Relaxed crystal structures

RbB6 (Pm-3m), relaxed in r2SCAN:
{"group": "Pm-3m", "cell": {"a": 4.262}, "sites": [["Rb", "1a", 0, 0, 0], ["B", "6f", 0.2002, 0.5, 0.5]]}

RbBeH3 (Pm-3m), relaxed in r2SCAN:
{"group": "Pm-3m", "cell": {"a": 3.75}, "sites": [["Rb", "1a", 0, 0, 0], ["Be", "1b", 0.5, 0.5, 0.5], ["H", "3c", 0, 0.5, 0.5]]}

RbB6H (Pm-3m), relaxed in r2SCAN:
{"group": "Pm-3m", "cell": {"a": 4.371}, "sites": [["Rb", "1a", 0, 0, 0], ["B", "6f", 0.1952, 0.5, 0.5], ["H", "1b", 0.5, 0.5, 0.5]]}

Rb3AuO (Pm-3m), relaxed in r2SCAN:
{"group": "Pm-3m", "cell": {"a": 5.506}, "sites": [["Au", "1a", 0, 0, 0], ["O", "1b", 0.5, 0.5, 0.5], ["Rb", "3c", 0, 0.5, 0.5]]}

RbMgH3 (Pm-3m), relaxed in r2SCAN:
{"group": "Pm-3m", "cell": {"a": 4.097}, "sites": [["Rb", "1a", 0, 0, 0], ["Mg", "1b", 0.5, 0.5, 0.5], ["H", "3c", 0, 0.5, 0.5]]}

RbH (Pm-3m), relaxed in r2SCAN:
{"group": "Pm-3m", "cell": {"a": 3.57}, "sites": [["Rb", "1a", 0, 0, 0], ["H", "1b", 0.5, 0.5, 0.5]]}

RbNbO3 (Pm-3m), relaxed in r2SCAN:
{"group": "Pm-3m", "cell": {"a": 4.04}, "sites": [["Rb", "1a", 0, 0, 0], ["Nb", "1b", 0.5, 0.5, 0.5], ["O", "3c", 0, 0.5, 0.5]]}
